Relaxed structures: CdSiBr6

In CdSiBr6, every Si atom was replaced by Ti, Ge, Sn or Pb. Each began in the structure of CdSiBr6, and the atoms and the lattice relaxed within its symmetry.

CdSiBr6 (R-3), relaxed in optB88-vdW (VASP):
{"group": "R-3", "cell": {"a": 6.493, "c": 17.828}, "sites": [["Br", "18f", 0.0129, 0.3679, 0.0888], ["Cd", "3a", 0, 0, 0], ["Si", "3b", 0, 0, 0.5]]}

CdSiBr6 (R-3), relaxed in r2SCAN+rVV10 (our DFT code):
{"group": "R-3", "cell": {"a": 6.441, "c": 17.658}, "sites": [["Br", "18f", 0.0168, 0.6497, 0.0888], ["Cd", "3a", 0, 0, 0], ["Si", "3b", 0, 0, 0.5]]}

CdSiBr6 (R-3), relaxed in HSE06 (our DFT code):
{"group": "R-3", "cell": {"a": 6.57, "c": 17.698}, "sites": [["Br", "18f", 0.0083, 0.3055, 0.4226], ["Cd", "3a", 0, 0, 0], ["Si", "3b", 0, 0, 0.5]]}

CdTiBr6 (R-3), relaxed in optB88-vdW (VASP):
{"group": "R-3", "cell": {"a": 6.557, "c": 17.959}, "sites": [["Br", "18f", 0.0059, 0.3589, 0.0872], ["Cd", "3a", 0, 0, 0], ["Ti", "3b", 0, 0, 0.5]]}

CdTiBr6 (R-3), relaxed in BEEF-vdW (VASP):
{"group": "R-3", "cell": {"a": 6.77, "c": 18.33}, "sites": [["Br", "18f", 0.0059, 0.3124, 0.4212], ["Cd", "3a", 0, 0, 0], ["Ti", "3b", 0, 0, 0.5]]}

CdTiBr6 (R-3), relaxed in r2SCAN+rVV10 (our DFT code):
{"group": "R-3", "cell": {"a": 6.514, "c": 17.873}, "sites": [["Br", "18f", 0.0088, 0.3569, 0.087], ["Cd", "3a", 0, 0, 0], ["Ti", "3b", 0, 0, 0.5]]}

CdTiBr6 (R-3), relaxed in HSE06 (our DFT code):
{"group": "R-3", "cell": {"a": 6.658, "c": 17.995}, "sites": [["Br", "18f", 0.0035, 0.3113, 0.4209], ["Cd", "3a", 0, 0, 0], ["Ti", "3b", 0, 0, 0.5]]}

CdGeBr6 (R-3), relaxed in r2SCAN (our DFT code):
{"group": "R-3", "cell": {"a": 6.604, "c": 18.002}, "sites": [["Br", "18f", 0.0096, 0.6927, 0.4206], ["Cd", "3a", 0, 0, 0], ["Ge", "3b", 0, 0, 0.5]]}

CdGeBr6 (R-3), relaxed in PBEsol (our DFT code):
{"group": "R-3", "cell": {"a": 6.524, "c": 17.806}, "sites": [["Br", "18f", 0.0111, 0.3581, 0.0868], ["Cd", "3a", 0, 0, 0], ["Ge", "3b", 0, 0, 0.5]]}

CdGeBr6 (R-3), relaxed in optB88-vdW (VASP):
{"group": "R-3", "cell": {"a": 6.569, "c": 18.141}, "sites": [["Br", "18f", 0.0037, 0.3577, 0.0868], ["Cd", "3a", 0, 0, 0], ["Ge", "3b", 0, 0, 0.5]]}

CdGeBr6 (R-3), relaxed in BEEF-vdW (VASP):
{"group": "R-3", "cell": {"a": 6.801, "c": 18.357}, "sites": [["Br", "18f", 0.0068, 0.313, 0.4206], ["Cd", "3a", 0, 0, 0], ["Ge", "3b", 0, 0, 0.5]]}

CdGeBr6 (R-3), relaxed in r2SCAN+rVV10 (our DFT code):
{"group": "R-3", "cell": {"a": 6.508, "c": 17.916}, "sites": [["Br", "18f", 0.0097, 0.359, 0.0872], ["Cd", "3a", 0, 0, 0], ["Ge", "3b", 0, 0, 0.5]]}

CdGeBr6 (R-3), relaxed in HSE06 (our DFT code):
{"group": "R-3", "cell": {"a": 6.659, "c": 17.947}, "sites": [["Br", "18f", 0.0056, 0.3109, 0.4209], ["Cd", "3a", 0, 0, 0], ["Ge", "3b", 0, 0, 0.5]]}

CdSnBr6 (R-3), relaxed in optB88-vdW (VASP):
{"group": "R-3", "cell": {"a": 6.69, "c": 18.473}, "sites": [["Br", "18f", 0.005, 0.3521, 0.9151], ["Cd", "3a", 0, 0, 0], ["Sn", "3b", 0, 0, 0.5]]}

CdSnBr6 (R-3), relaxed in BEEF-vdW (VASP):
{"group": "R-3", "cell": {"a": 6.925, "c": 18.793}, "sites": [["Br", "18f", 0.0051, 0.6825, 0.4187], ["Cd", "3a", 0, 0, 0], ["Sn", "3b", 0, 0, 0.5]]}

CdSnBr6 (R-3), relaxed in r2SCAN+rVV10 (our DFT code):
{"group": "R-3", "cell": {"a": 6.633, "c": 18.311}, "sites": [["Br", "18f", 0.0001, 0.6526, 0.915], ["Cd", "3a", 0, 0, 0], ["Sn", "3b", 0, 0, 0.5]]}

CdSnBr6 (R-3), relaxed in HSE06 (our DFT code):
{"group": "R-3", "cell": {"a": 6.791, "c": 18.383}, "sites": [["Br", "18f", 0.0033, 0.3203, 0.4187], ["Cd", "3a", 0, 0, 0], ["Sn", "3b", 0, 0, 0.5]]}

CdPbBr6 (R-3), relaxed in PBEsol (our DFT code):
{"group": "R-3", "cell": {"a": 6.717, "c": 18.535}, "sites": [["Br", "18f", 0.003, 0.3242, 0.251], ["Cd", "3a", 0, 0, 0], ["Pb", "3b", 0, 0, 0.5]]}

CdPbBr6 (R-3), relaxed in optB88-vdW (VASP):
{"group": "R-3", "cell": {"a": 6.752, "c": 18.83}, "sites": [["Br", "18f", 0.0021, 0.3156, 0.2506], ["Cd", "3a", 0, 0, 0], ["Pb", "3b", 0, 0, 0.5]]}

CdPbBr6 (R-3), relaxed in BEEF-vdW (VASP):
{"group": "R-3", "cell": {"a": 7.039, "c": 19.143}, "sites": [["Br", "18f", 0.0019, 0.3378, 0.0826], ["Cd", "3a", 0, 0, 0], ["Pb", "3b", 0, 0, 0.5]]}

CdPbBr6 (R-3), relaxed in r2SCAN+rVV10 (our DFT code):
{"group": "R-3", "cell": {"a": 6.701, "c": 18.624}, "sites": [["Br", "18f", 0.0042, 0.3233, 0.2503], ["Cd", "3a", 0, 0, 0], ["Pb", "3b", 0, 0, 0.5]]}

CdPbBr6 (R-3), relaxed in HSE06 (our DFT code):
{"group": "R-3", "cell": {"a": 6.881, "c": 18.65}, "sites": [["Br", "18f", 0.0013, 0.3268, 0.4168], ["Cd", "3a", 0, 0, 0], ["Pb", "3b", 0, 0, 0.5]]}

CdGeBr6 (R-3), held on the lattice of CdSiBr6, relaxed in r2SCAN (our DFT code):
{"group": "R-3", "cell": {"a": 6.527, "c": 17.747}, "sites": [["Br", "18f", 0.0107, 0.6511, 0.0869], ["Cd", "3a", 0, 0, 0], ["Ge", "3b", 0, 0, 0.5]]}

CdGeBr6 (R-3), held on the lattice of CdSiBr6, relaxed in PBEsol (our DFT code):
{"group": "R-3", "cell": {"a": 6.448, "c": 17.543}, "sites": [["Br", "18f", 0.0048, 0.6465, 0.0866], ["Cd", "3a", 0, 0, 0], ["Ge", "3b", 0, 0, 0.5]]}

CdGeBr6 (R-3), held on the lattice of CdSiBr6, relaxed in optB88-vdW (VASP):
{"group": "R-3", "cell": {"a": 6.493, "c": 17.827}, "sites": [["Br", "18f", 0.0014, 0.6423, 0.9134], ["Cd", "3a", 0, 0, 0], ["Ge", "3b", 0, 0, 0.5]]}

CdGeBr6 (R-3), held on the lattice of CdSiBr6, relaxed in BEEF-vdW (VASP):
{"group": "R-3", "cell": {"a": 6.693, "c": 18.044}, "sites": [["Br", "18f", 0.0129, 0.6521, 0.087], ["Cd", "3a", 0, 0, 0], ["Ge", "3b", 0, 0, 0.5]]}

CdGeBr6 (R-3), held on the lattice of CdSiBr6, relaxed in r2SCAN+rVV10 (our DFT code):
{"group": "R-3", "cell": {"a": 6.44, "c": 17.659}, "sites": [["Br", "18f", 0.0049, 0.3591, 0.0869], ["Cd", "3a", 0, 0, 0], ["Ge", "3b", 0, 0, 0.5]]}

CdGeBr6 (R-3), held on the lattice of CdSiBr6, relaxed in HSE06 (our DFT code):
{"group": "R-3", "cell": {"a": 6.572, "c": 17.695}, "sites": [["Br", "18f", 0.0126, 0.3176, 0.4205], ["Cd", "3a", 0, 0, 0], ["Ge", "3b", 0, 0, 0.5]]}
